Relaxed structures from a DFT study of interstitial H at the Σ5 (310)[001] symmetric tilt grain boundary in fluorite CoSi2

They can include metastable forms and reference structures, such as a clean host or a free molecule. Learned potentials proposed many of the starting structures, and made any amorphous part.

A periodic cell (Co58HSi116), relaxed in r2SCAN with the first 30 atoms held:
175
Lattice="10.6311 0 0 0 8.4046 0 0 0 24.8159" pbc="T T T"
Co 2.725 0.786 0.029
Si 3.656 7.072 0.006
Co 8.019 0.847 0.064
Si 0.061 6.964 0.959
Si 1.296 2.67 1.147
Si 9.299 2.707 1.142
Si 6.72 2.503 1.173
Si 3.938 2.69 1.153
Co 5.468 6.508 1.215
Co 7.831 4.404 1.833
Si 4.041 0.046 1.969
Si 6.635 0.032 1.978
Si 9.235 0.237 1.963
Si 1.421 0.259 1.953
Co 2.629 4.325 1.968
Co 8.079 4.057 22.852
Si 1.355 8.123 22.975
Si 9.35 8.109 22.986
Si 1.401 2.174 23.518
Si 9.254 2.189 23.509
Co 5.449 6.568 23.541
Si 6.733 2.352 23.583
Si 3.936 2.537 23.591
Co 0.077 6.292 23.7
Co 10.608 3.738 24.37
Si 6.377 4.64 24.621
Co 4.04 4.792 24.641
Si 8.87 5.306 24.746
Si 1.798 5.151 24.792
Si 7.248 7.15 24.793
Co 5.315 1.776 2.718
Co 10.606 1.854 2.802
Si 1.357 5.995 2.813
Si 9.258 6.001 2.773
Si 3.975 5.97 2.872
Si 6.679 6.008 3.002
Si 6.613 3.483 3.65
Si 9.235 3.533 3.612
Co 2.655 7.717 3.631
Si 1.338 3.511 3.657
Si 3.985 3.474 3.662
Co 8.001 7.727 3.667
Co 10.597 5.195 4.436
Si 1.316 0.989 4.487
Si 3.998 0.983 4.489
Si 6.624 0.978 4.5
Si 9.304 1.007 4.503
Co 5.304 5.149 4.555
Co 2.664 2.651 5.332
Co 7.946 2.668 5.317
Si 1.318 6.865 5.318
Si 3.979 6.863 5.337
Si 9.3 6.874 5.344
Si 6.636 6.875 5.364
Si 1.325 4.363 6.126
Si 9.283 4.359 6.144
Co 5.307 0.147 6.192
Co 10.622 0.146 6.164
Si 3.971 4.323 6.205
Si 6.644 4.339 6.215
Si 1.322 1.826 7.002
Si 3.975 1.824 7.045
Si 9.279 1.83 7.015
Co 2.649 6.025 7.021
Co 7.968 6.043 7.024
Si 6.64 1.827 7.053
Co 0.009 3.532 7.803
Si 1.32 7.714 7.817
Si 9.278 7.739 7.842
Co 5.316 3.521 7.911
Si 3.989 7.69 7.861
Si 6.614 7.694 7.894
Co 2.613 0.952 8.723
Si 1.3 5.224 8.673
Si 3.932 5.163 8.709
Si 6.695 5.17 8.703
Si 9.344 5.241 8.656
Co 7.955 0.966 8.763
Si 9.31 2.662 9.441
Si 1.301 2.687 9.495
Si 3.911 2.695 9.485
Co 10.628 7.02 9.547
Si 6.661 2.743 9.634
Co 5.298 6.79 9.635
Si 3.975 0.113 10.313
Si 6.61 0.088 10.378
Co 8.159 4.363 10.364
Si 1.264 0.29 10.475
Co 2.56 4.333 10.452
Si 9.275 0.267 10.559
Co 5.196 1.835 11.133
Si 1.362 6.174 11.085
Si 9.236 6.212 11.113
Si 6.688 5.873 11.183
Si 3.882 6.065 11.182
Co 10.557 2.099 11.28
Co 0.026 4.636 11.983
Co 6.58 3.626 12.238
Si 4.25 3.768 12.217
Si 1.78 3.041 12.342
Si 3.41 1.248 12.376
Si 6.985 1.335 12.415
Si 8.813 3.253 12.369
Co 7.915 7.614 12.441
Co 2.542 7.557 12.483
H 1.244 8.346 12.686
Si 10.498 1.512 13.391
Co 5.173 1.888 13.624
Si 1.321 5.659 13.568
Si 6.686 5.726 13.561
Si 9.327 5.735 13.557
Si 3.894 5.906 13.583
Co 2.798 4.002 14.246
Co 7.987 4.091 14.378
Si 9.214 8.148 14.367
Si 1.361 8.165 14.443
Si 3.989 8.379 14.393
Si 6.591 8.36 14.377
Co 5.303 6.637 15.124
Si 1.368 2.412 15.176
Co 0.024 6.55 15.214
Si 6.65 2.438 15.286
Si 9.243 2.43 15.254
Si 3.952 2.398 15.409
Co 7.974 0.685 16.046
Si 1.393 4.873 16.034
Co 2.619 0.68 16.073
Si 4.013 4.922 16.064
Si 6.634 4.937 16.076
Si 9.282 4.9 16.073
Co 0.029 3.211 16.851
Si 1.323 7.393 16.941
Si 4.001 7.43 16.915
Si 6.624 7.425 16.9
Si 9.31 7.416 16.905
Co 5.322 3.257 16.97
Si 6.647 1.542 17.75
Si 9.308 1.538 17.736
Co 2.684 5.736 17.735
Si 1.324 1.53 17.757
Si 3.988 1.532 17.777
Co 7.957 5.758 17.75
Si 9.299 4.046 18.541
Si 1.343 4.048 18.558
Si 3.986 4.068 18.634
Si 6.652 4.085 18.622
Co 0.001 8.258 18.588
Co 5.32 8.26 18.606
Co 2.655 2.363 19.435
Co 7.976 2.382 19.43
Si 1.348 6.573 19.432
Si 9.3 6.58 19.425
Si 3.989 6.581 19.469
Si 6.657 6.592 19.471
Si 9.3 0.698 20.233
Co 10.617 4.871 20.217
Si 1.354 0.665 20.255
Si 4.008 0.712 20.304
Si 6.639 0.715 20.283
Co 5.314 4.893 20.335
Si 1.278 3.157 21.069
Si 3.924 3.243 21.112
Si 6.695 3.243 21.119
Si 9.329 3.173 21.087
Co 2.673 7.438 21.177
Co 8.025 7.466 21.163
Si 1.319 5.743 21.851
Si 6.732 5.708 21.901
Si 9.332 5.725 21.915
Co 10.63 1.367 21.963
Co 5.316 1.626 22.036
Si 3.959 5.66 22.059
Co 2.455 4.04 22.778
Si 4.029 8.317 22.785
Si 6.657 8.32 22.755

A slab (Co58HSi116, net moment 1.8 μB), relaxed in r2SCAN with the first 30 atoms held:
175
Lattice="10.6311 0 0 0 8.4046 0 0 0 37.41" pbc="T T F"
Co 8.067 4.074 16.045
Si 1.344 8.139 16.164
Si 9.346 8.125 16.172
Si 1.404 2.187 16.713
Si 9.239 2.201 16.705
Co 5.44 6.574 16.734
Si 6.723 2.365 16.77
Si 3.931 2.54 16.78
Co 0.066 6.302 16.896
Co 10.599 3.744 17.556
Si 6.369 4.648 17.812
Co 4.032 4.795 17.834
Si 8.862 5.316 17.937
Co 2.718 0.79 18.036
Si 1.79 5.16 17.973
Si 3.649 7.077 18.015
Si 7.239 7.159 17.986
Co 8.003 0.861 18.071
Si 0.05 6.97 18.975
Si 9.291 2.719 19.149
Si 6.713 2.516 19.182
Si 1.285 2.681 19.154
Si 3.923 2.696 19.159
Co 5.461 6.512 19.225
Co 7.825 4.416 19.842
Si 6.624 0.042 19.986
Si 4.031 0.055 19.976
Si 9.226 0.244 19.969
Si 1.411 0.268 19.961
Co 2.617 4.339 19.97
H 4.084 0.577 6.071
Si 10.605 1.45 6.496
Co 5.247 1.52 6.802
Si 9.379 5.754 6.833
Si 1.228 5.744 6.862
Si 3.916 5.695 6.883
Co 2.61 4.088 7.552
Co 7.98 4.115 7.56
Si 1.358 8.187 7.592
Si 9.213 8.181 7.577
Si 3.959 8.281 7.556
Si 6.613 8.357 7.678
Co 5.308 6.613 8.3
Si 1.294 2.385 8.399
Si 3.974 2.449 8.427
Si 6.631 2.433 8.382
Si 9.271 2.428 8.395
Co 10.616 6.631 8.561
Co 2.675 0.703 9.21
Si 3.977 4.902 9.248
Si 6.637 4.934 9.209
Co 7.978 0.731 9.279
Si 1.335 4.905 9.272
Si 9.263 4.915 9.254
Co 10.615 3.238 10.072
Co 5.307 3.26 10.118
Si 4.016 7.422 10.081
Si 6.625 7.428 10.068
Si 1.359 7.462 10.137
Si 9.276 7.473 10.16
Si 1.331 1.553 10.911
Si 3.987 1.552 10.906
Si 6.638 1.581 10.935
Si 9.31 1.561 10.946
Co 2.688 5.763 10.941
Co 7.937 5.765 10.939
Si 9.278 4.068 11.749
Si 1.338 4.065 11.755
Si 3.989 4.077 11.801
Si 6.63 4.088 11.781
Co 0.022 8.285 11.813
Co 5.318 8.272 11.77
Co 2.663 2.375 12.598
Co 7.964 2.404 12.627
Si 1.351 6.592 12.634
Si 9.295 6.601 12.618
Si 3.99 6.599 12.666
Si 6.651 6.606 12.658
Si 9.291 0.721 13.428
Co 10.614 4.896 13.411
Si 1.37 0.692 13.458
Si 4.012 0.727 13.475
Si 6.626 0.732 13.464
Co 5.309 4.909 13.511
Si 1.279 3.174 14.244
Si 9.325 3.198 14.281
Si 3.926 3.253 14.288
Si 6.682 3.26 14.306
Co 8.014 7.486 14.346
Co 2.676 7.458 14.372
Si 6.723 5.723 15.087
Si 9.321 5.746 15.105
Si 1.321 5.761 15.053
Co 10.624 1.394 15.155
Co 5.309 1.635 15.223
Si 3.957 5.67 15.243
Si 6.651 8.33 15.946
Co 2.459 4.045 15.959
Si 4.025 8.331 15.982
Co 5.304 1.787 20.725
Co 10.595 1.866 20.807
Si 1.343 6.004 20.832
Si 9.252 6.011 20.798
Si 3.96 5.982 20.881
Si 6.673 6.018 21.014
Si 9.229 3.546 21.624
Co 2.646 7.728 21.644
Si 1.321 3.53 21.664
Si 3.979 3.489 21.664
Si 6.601 3.497 21.659
Co 7.99 7.737 21.681
Si 1.309 1.005 22.491
Si 3.985 0.997 22.504
Si 6.614 0.993 22.511
Si 9.291 1.024 22.507
Co 10.588 5.203 22.469
Co 5.29 5.163 22.565
Co 2.651 2.677 23.328
Co 7.937 2.69 23.322
Si 1.319 6.87 23.339
Si 3.961 6.874 23.354
Si 6.623 6.886 23.379
Si 9.28 6.878 23.367
Co 5.294 0.155 24.202
Co 10.616 0.16 24.159
Si 3.96 4.335 24.221
Si 6.621 4.341 24.232
Si 1.303 4.363 24.171
Si 9.281 4.357 24.18
Si 1.31 1.843 24.989
Si 9.273 1.843 25.01
Si 3.982 1.857 25.027
Si 6.615 1.854 25.036
Co 7.934 6.032 25.048
Co 2.648 6.024 25.054
Si 1.357 7.763 25.808
Si 9.239 7.757 25.817
Co 5.295 3.548 25.937
Co 10.622 3.508 25.879
Si 3.974 7.72 25.892
Si 6.587 7.699 25.916
Co 2.644 1.032 26.689
Co 7.925 1 26.708
Si 1.308 5.205 26.722
Si 9.295 5.204 26.677
Si 3.903 5.183 26.776
Si 6.671 5.194 26.771
Co 10.626 6.971 27.404
Si 9.303 2.639 27.535
Si 1.286 2.66 27.563
Si 3.955 2.695 27.564
Si 6.65 2.716 27.613
Co 5.243 6.834 27.667
Si 1.266 0.21 28.345
Si 6.637 0.119 28.397
Si 3.932 0.202 28.386
Si 9.239 0.172 28.419
Co 8.121 4.363 28.45
Co 2.524 4.35 28.565
Si 9.394 6.152 29.03
Si 1.229 6.142 29.167
Co 5.304 1.801 29.271
Co 10.578 1.845 29.299
Si 6.542 5.894 29.252
Si 3.79 6.161 29.254
Si 4.199 3.628 29.944
Co 10.581 4.327 30.05
Co 2.517 7.827 30.049
Si 8.759 2.901 30.142
Co 7.922 7.539 30.075
Si 1.771 2.871 30.151
Co 6.562 3.638 30.222
Si 6.99 1.157 30.643
Si 3.636 1.241 30.692
Si 8.255 5.231 30.914

A slab (Co58HSi116, net moment 1.2 μB), relaxed in r2SCAN with the first 30 atoms held:
175
Lattice="10.6311 0 0 0 8.4046 0 0 0 37.41" pbc="T T F"
Co 8.067 4.074 16.045
Si 1.344 8.139 16.164
Si 9.346 8.125 16.172
Si 1.404 2.187 16.713
Si 9.239 2.201 16.705
Co 5.44 6.574 16.734
Si 6.723 2.365 16.77
Si 3.931 2.54 16.78
Co 0.066 6.302 16.896
Co 10.599 3.744 17.556
Si 6.369 4.648 17.812
Co 4.032 4.795 17.834
Si 8.862 5.316 17.937
Co 2.718 0.79 18.036
Si 1.79 5.16 17.973
Si 3.649 7.077 18.015
Si 7.239 7.159 17.986
Co 8.003 0.861 18.071
Si 0.05 6.97 18.975
Si 9.291 2.719 19.149
Si 6.713 2.516 19.182
Si 1.285 2.681 19.154
Si 3.923 2.696 19.159
Co 5.461 6.512 19.225
Co 7.825 4.416 19.842
Si 6.624 0.042 19.986
Si 4.031 0.055 19.976
Si 9.226 0.244 19.969
Si 1.411 0.268 19.961
Co 2.617 4.339 19.97
Si 10.623 1.451 6.503
Co 5.286 1.533 6.808
Si 9.371 5.75 6.824
Si 1.227 5.724 6.863
Si 3.935 5.681 6.882
Co 2.613 4.083 7.545
Co 7.977 4.1 7.561
Si 1.392 8.197 7.587
Si 9.22 8.179 7.566
Si 3.965 8.306 7.597
Si 6.633 8.349 7.655
Co 5.323 6.604 8.299
Si 1.3 2.383 8.418
Si 3.968 2.435 8.4
Si 6.642 2.422 8.401
Si 9.283 2.43 8.398
Co -0.001 6.637 8.54
Si 3.978 4.898 9.248
Si 6.645 4.932 9.205
Si 9.268 4.924 9.246
Co 2.662 0.712 9.265
Co 7.988 0.727 9.274
Si 1.341 4.91 9.271
Co 5.308 3.253 10.104
Co 10.616 3.251 10.077
Si 4.024 7.426 10.056
Si 6.633 7.428 10.064
Si 1.349 7.46 10.143
Si 9.289 7.468 10.154
Si 1.318 1.562 10.93
Si 3.993 1.557 10.922
Si 6.641 1.575 10.928
Si 9.313 1.562 10.945
Co 2.695 5.77 10.935
Co 7.941 5.765 10.936
Si 1.345 4.071 11.759
Si 3.99 4.078 11.795
Si 6.628 4.087 11.775
Si 9.277 4.071 11.752
Co 0.015 8.284 11.82
Co 5.321 8.269 11.762
Co 2.665 2.381 12.606
Co 7.961 2.402 12.62
Si 1.354 6.593 12.634
Si 9.294 6.599 12.62
Si 3.992 6.599 12.668
Si 6.652 6.604 12.656
Si 9.287 0.722 13.434
Co 10.615 4.896 13.412
Si 1.37 0.693 13.461
Si 4.013 0.725 13.472
Si 6.625 0.729 13.463
Co 5.31 4.906 13.506
Si 1.278 3.176 14.248
Si 9.322 3.198 14.279
Si 3.928 3.255 14.291
Si 6.682 3.259 14.304
Co 8.011 7.484 14.347
Co 2.678 7.458 14.372
Si 6.72 5.722 15.085
Si 9.32 5.747 15.105
Si 1.323 5.762 15.054
Co 10.624 1.396 15.156
Co 5.31 1.634 15.222
Si 3.959 5.67 15.24
Si 6.65 8.329 15.946
Co 2.46 4.046 15.96
Si 4.025 8.332 15.982
Co 5.304 1.787 20.725
Co 10.595 1.866 20.807
Si 1.343 6.005 20.832
Si 9.252 6.011 20.797
Si 3.96 5.982 20.881
Si 6.673 6.019 21.013
Si 9.229 3.545 21.624
Co 2.646 7.728 21.644
Si 1.32 3.531 21.662
Si 3.979 3.489 21.664
Si 6.601 3.497 21.659
Co 7.99 7.737 21.682
Si 1.31 1.005 22.491
Si 3.985 0.998 22.503
Si 6.614 0.993 22.51
Si 9.29 1.024 22.508
Co 10.588 5.203 22.468
Co 5.29 5.164 22.564
Co 2.65 2.678 23.326
Co 7.937 2.69 23.323
Si 1.317 6.871 23.339
Si 3.961 6.873 23.354
Si 6.624 6.885 23.38
Si 9.28 6.877 23.368
Co 5.294 0.155 24.202
Co 10.616 0.161 24.159
Si 3.959 4.338 24.221
Si 6.619 4.341 24.231
Si 1.304 4.365 24.171
Si 9.283 4.356 24.178
Si 1.311 1.842 24.989
Si 9.274 1.845 25.01
Si 3.982 1.858 25.024
Si 6.616 1.854 25.038
Co 2.645 6.028 25.055
Co 7.935 6.028 25.051
Si 1.352 7.763 25.813
Si 9.241 7.756 25.814
Co 5.293 3.549 25.937
Co 10.625 3.51 25.878
Si 3.974 7.72 25.892
Si 6.589 7.698 25.911
Co 2.646 1.034 26.69
Co 7.93 0.999 26.708
Si 1.303 5.212 26.724
Si 9.294 5.2 26.682
Si 3.902 5.186 26.775
Si 6.67 5.192 26.772
Co 10.613 6.972 27.413
Si 9.311 2.637 27.538
Si 1.294 2.666 27.559
Si 3.955 2.7 27.564
Si 6.652 2.716 27.602
Co 5.245 6.832 27.668
Si 1.268 0.209 28.338
Si 6.629 0.117 28.383
Si 3.932 0.201 28.385
Si 9.246 0.188 28.424
Co 8.118 4.353 28.455
Co 2.522 4.359 28.565
Si 9.364 6.168 29.036
Si 6.57 5.896 29.238
Si 1.223 6.152 29.17
Co 5.3 1.804 29.274
Co 10.617 1.853 29.302
Si 3.787 6.17 29.255
Si 4.207 3.643 29.942
Co 2.514 7.836 30.047
Si 8.803 2.926 30.129
Co 10.603 4.341 30.058
Co 7.92 7.57 30.088
Si 1.794 2.886 30.166
Co 6.565 3.66 30.257
Si 7.039 1.261 30.529
Si 3.645 1.236 30.697
Si 8.265 5.24 30.944
H 7.34 0.033 31.508

A slab (Co58HSi116, net moment 1.3 μB), relaxed in r2SCAN with the first 30 atoms held:
175
Lattice="10.6311 0 0 0 8.4046 0 0 0 37.41" pbc="T T F"
Co 8.067 4.074 16.045
Si 1.344 8.139 16.164
Si 9.346 8.125 16.172
Si 1.404 2.187 16.713
Si 9.239 2.201 16.705
Co 5.44 6.574 16.734
Si 6.723 2.365 16.77
Si 3.931 2.54 16.78
Co 0.066 6.302 16.896
Co 10.599 3.744 17.556
Si 6.369 4.648 17.812
Co 4.032 4.795 17.834
Si 8.862 5.316 17.937
Co 2.718 0.79 18.036
Si 1.79 5.16 17.973
Si 3.649 7.077 18.015
Si 7.239 7.159 17.986
Co 8.003 0.861 18.071
Si 0.05 6.97 18.975
Si 9.291 2.719 19.149
Si 6.713 2.516 19.182
Si 1.285 2.681 19.154
Si 3.923 2.696 19.159
Co 5.461 6.512 19.225
Co 7.825 4.416 19.842
Si 6.624 0.042 19.986
Si 4.031 0.055 19.976
Si 9.226 0.244 19.969
Si 1.411 0.268 19.961
Co 2.617 4.339 19.97
Si 10.623 1.451 6.503
Co 5.286 1.533 6.809
Si 9.371 5.75 6.824
Si 1.227 5.724 6.863
Si 3.936 5.68 6.882
Co 2.613 4.083 7.545
Co 7.977 4.1 7.561
Si 1.392 8.197 7.587
Si 9.22 8.179 7.566
Si 3.965 8.306 7.597
Si 6.633 8.349 7.655
Co 5.323 6.604 8.299
Si 1.301 2.383 8.418
Si 3.968 2.435 8.4
Si 6.642 2.422 8.401
Si 9.283 2.43 8.398
Co -0.001 6.637 8.54
Si 3.979 4.898 9.248
Si 6.645 4.932 9.205
Si 9.268 4.924 9.246
Co 2.662 0.712 9.265
Co 7.988 0.727 9.274
Si 1.341 4.91 9.271
Co 5.308 3.253 10.104
Co 10.616 3.251 10.077
Si 4.024 7.426 10.056
Si 6.633 7.428 10.064
Si 1.349 7.46 10.143
Si 9.289 7.468 10.154
Si 1.318 1.562 10.93
Si 3.994 1.557 10.922
Si 6.641 1.575 10.928
Si 9.314 1.562 10.945
Co 2.695 5.77 10.935
Co 7.941 5.765 10.936
Si 1.345 4.071 11.759
Si 3.99 4.078 11.795
Si 6.628 4.087 11.775
Si 9.277 4.071 11.752
Co 0.015 8.284 11.82
Co 5.321 8.269 11.762
Co 2.665 2.381 12.606
Co 7.961 2.402 12.62
Si 1.354 6.593 12.634
Si 9.294 6.6 12.62
Si 3.992 6.599 12.668
Si 6.652 6.604 12.656
Si 9.287 0.722 13.433
Co 10.615 4.896 13.412
Si 1.37 0.693 13.461
Si 4.013 0.725 13.472
Si 6.625 0.729 13.463
Co 5.31 4.906 13.507
Si 1.278 3.176 14.248
Si 9.322 3.198 14.279
Si 3.928 3.255 14.292
Si 6.683 3.259 14.304
Co 8.011 7.484 14.347
Co 2.678 7.458 14.372
Si 6.72 5.722 15.085
Si 9.321 5.747 15.105
Si 1.323 5.762 15.054
Co 10.624 1.396 15.156
Co 5.31 1.634 15.222
Si 3.959 5.67 15.24
Si 6.65 8.329 15.946
Co 2.46 4.046 15.96
Si 4.025 8.332 15.982
Co 5.304 1.786 20.725
Co 10.595 1.866 20.808
Si 1.343 6.004 20.832
Si 9.252 6.011 20.798
Si 3.961 5.98 20.881
Si 6.672 6.018 21.014
Si 9.229 3.546 21.622
Co 2.646 7.729 21.642
Si 1.322 3.529 21.664
Si 3.979 3.488 21.666
Si 6.601 3.496 21.658
Co 7.989 7.737 21.681
Si 1.309 1.005 22.492
Si 3.986 0.997 22.504
Si 6.612 0.991 22.511
Si 9.291 1.022 22.507
Co 10.588 5.202 22.468
Co 5.292 5.162 22.566
Co 2.651 2.675 23.329
Co 7.937 2.687 23.319
Si 1.315 6.872 23.335
Si 3.964 6.875 23.348
Si 6.624 6.885 23.38
Si 9.281 6.878 23.367
Co 5.293 0.153 24.204
Co 10.614 0.16 24.16
Si 3.963 4.332 24.224
Si 6.624 4.34 24.232
Si 1.304 4.362 24.17
Si 9.279 4.356 24.176
Si 1.311 1.842 24.996
Si 9.266 1.84 25.014
Si 3.983 1.858 25.03
Si 6.617 1.851 25.034
Co 2.649 6.03 25.04
Co 7.935 6.032 25.048
Si 1.355 7.759 25.811
Si 9.234 7.761 25.821
Co 5.308 3.54 25.94
Co 10.619 3.508 25.875
Si 3.977 7.712 25.894
Si 6.587 7.695 25.919
Co 2.65 1.024 26.692
Co 7.911 1 26.715
Si 1.302 5.212 26.701
Si 9.296 5.202 26.675
Si 3.912 5.185 26.756
Si 6.678 5.187 26.772
Co 10.618 6.971 27.408
Si 9.306 2.627 27.528
Si 1.288 2.659 27.552
Si 3.953 2.694 27.562
Si 6.639 2.714 27.638
Co 5.252 6.83 27.675
Si 1.272 0.199 28.343
Si 6.62 0.13 28.405
Si 3.921 0.187 28.395
Si 9.233 0.18 28.429
Co 2.535 4.359 28.487
Co 8.141 4.354 28.453
Si 9.39 6.158 29.033
Si 1.219 6.107 29.165
Si 3.775 6.149 29.235
Co 5.255 1.801 29.306
Co 10.606 1.844 29.267
Si 6.55 5.875 29.252
Si 4.166 3.651 29.939
Si 8.763 2.881 30.136
Co 10.508 4.364 30.097
Co 7.905 7.536 30.083
Co 2.505 7.79 30.053
Si 1.73 3.024 30.209
Co 6.556 3.626 30.214
Si 6.983 1.163 30.649
Si 3.542 1.255 30.685
Si 8.257 5.225 30.909
H 1.024 4.065 31.294

A slab (Co58HSi116, net moment 1.2 μB), relaxed in r2SCAN with the first 30 atoms held:
175
Lattice="10.6311 0 0 0 8.4046 0 0 0 37.41" pbc="T T F"
Co 8.067 4.074 16.045
Si 1.344 8.139 16.164
Si 9.346 8.125 16.172
Si 1.404 2.187 16.713
Si 9.239 2.201 16.705
Co 5.44 6.574 16.734
Si 6.723 2.365 16.77
Si 3.931 2.54 16.78
Co 0.066 6.302 16.896
Co 10.599 3.744 17.556
Si 6.369 4.648 17.812
Co 4.032 4.795 17.834
Si 8.862 5.316 17.937
Co 2.718 0.79 18.036
Si 1.79 5.16 17.973
Si 3.649 7.077 18.015
Si 7.239 7.159 17.986
Co 8.003 0.861 18.071
Si 0.05 6.97 18.975
Si 9.291 2.719 19.149
Si 6.713 2.516 19.182
Si 1.285 2.681 19.154
Si 3.923 2.696 19.159
Co 5.461 6.512 19.225
Co 7.825 4.416 19.842
Si 6.624 0.042 19.986
Si 4.031 0.055 19.976
Si 9.226 0.244 19.969
Si 1.411 0.268 19.961
Co 2.617 4.339 19.97
Si 0.004 1.445 6.499
Co 5.367 1.609 6.846
H 6.682 2.923 6.823
Si 1.225 5.69 6.846
Si 9.31 5.679 6.84
Si 3.888 5.755 6.899
Co 7.92 4.037 7.529
Co 2.626 4.088 7.548
Si 1.41 8.192 7.569
Si 9.195 8.204 7.56
Si 4.011 8.345 7.579
Si 6.645 8.34 7.648
Co 5.332 6.607 8.31
Si 1.303 2.387 8.416
Si 3.969 2.434 8.41
Si 9.294 2.425 8.406
Si 6.642 2.394 8.501
Co 10.596 6.625 8.468
Si 3.982 4.907 9.245
Si 6.649 4.936 9.214
Si 9.255 4.909 9.244
Co 2.666 0.709 9.251
Co 7.988 0.744 9.283
Si 1.332 4.916 9.264
Co 5.312 3.259 10.103
Co 10.619 3.253 10.076
Si 4.024 7.429 10.056
Si 6.637 7.438 10.071
Si 1.332 7.45 10.106
Si 9.293 7.462 10.136
Si 1.324 1.56 10.92
Si 3.991 1.558 10.918
Co 2.685 5.774 10.926
Co 7.947 5.766 10.935
Si 6.639 1.567 10.967
Si 9.318 1.566 10.95
Si 1.343 4.073 11.755
Si 3.985 4.084 11.793
Si 6.632 4.089 11.78
Si 9.28 4.07 11.756
Co 0.018 8.279 11.8
Co 5.316 8.268 11.771
Co 2.665 2.382 12.602
Co 7.965 2.402 12.633
Si 1.351 6.593 12.627
Si 9.298 6.601 12.615
Si 3.985 6.597 12.662
Si 6.653 6.603 12.653
Si 1.365 0.692 13.45
Si 9.297 0.718 13.428
Co 10.617 4.897 13.414
Si 4.009 0.726 13.474
Si 6.625 0.728 13.47
Co 5.308 4.906 13.505
Si 1.279 3.175 14.246
Si 9.327 3.198 14.283
Si 3.927 3.255 14.29
Si 6.681 3.261 14.308
Co 8.014 7.485 14.343
Co 2.674 7.459 14.37
Si 6.72 5.724 15.083
Si 9.321 5.747 15.104
Si 1.324 5.763 15.054
Co 10.626 1.395 15.156
Co 5.309 1.634 15.222
Si 3.958 5.673 15.238
Si 6.651 8.328 15.945
Co 2.46 4.047 15.96
Si 4.023 8.33 15.98
Co 5.304 1.787 20.725
Co 10.595 1.866 20.807
Si 1.343 6.004 20.832
Si 9.252 6.011 20.798
Si 3.96 5.982 20.881
Si 6.673 6.018 21.014
Si 9.229 3.546 21.624
Co 2.646 7.728 21.644
Si 1.321 3.53 21.664
Si 3.979 3.489 21.664
Si 6.601 3.497 21.659
Co 7.99 7.737 21.681
Si 1.31 1.005 22.491
Si 3.985 0.997 22.503
Si 6.614 0.993 22.511
Si 9.291 1.024 22.508
Co 10.588 5.203 22.469
Co 5.29 5.163 22.565
Co 2.651 2.677 23.328
Co 7.937 2.69 23.322
Si 1.319 6.87 23.339
Si 3.961 6.873 23.354
Si 6.624 6.886 23.379
Si 9.28 6.877 23.367
Co 5.294 0.155 24.201
Co 10.616 0.16 24.159
Si 3.959 4.335 24.221
Si 6.621 4.341 24.232
Si 1.303 4.363 24.171
Si 9.281 4.356 24.18
Si 1.31 1.843 24.989
Si 9.273 1.843 25.01
Si 3.982 1.857 25.027
Si 6.615 1.854 25.036
Co 7.934 6.031 25.048
Co 2.648 6.024 25.054
Si 1.357 7.763 25.807
Si 9.239 7.757 25.817
Co 5.295 3.548 25.937
Co 10.622 3.508 25.879
Si 3.973 7.72 25.891
Si 6.587 7.699 25.916
Co 2.644 1.032 26.689
Co 7.925 0.999 26.708
Si 1.308 5.204 26.722
Si 9.295 5.204 26.678
Si 3.903 5.183 26.776
Si 6.67 5.194 26.772
Co 10.626 6.971 27.404
Si 9.303 2.638 27.535
Si 1.286 2.66 27.563
Si 3.955 2.695 27.563
Si 6.65 2.716 27.613
Co 5.243 6.834 27.667
Si 1.266 0.21 28.344
Si 6.637 0.119 28.397
Si 3.932 0.202 28.386
Si 9.239 0.172 28.418
Co 8.12 4.364 28.451
Co 2.524 4.349 28.565
Si 9.394 6.152 29.03
Si 1.23 6.142 29.167
Co 5.304 1.801 29.27
Co 10.579 1.844 29.299
Si 6.541 5.896 29.252
Si 3.791 6.161 29.254
Si 4.199 3.628 29.944
Co 2.517 7.828 30.049
Si 8.76 2.9 30.141
Co 10.58 4.328 30.051
Co 7.923 7.54 30.075
Si 1.771 2.871 30.15
Co 6.562 3.638 30.224
Si 6.988 1.157 30.644
Si 3.637 1.241 30.693
Si 8.256 5.23 30.913
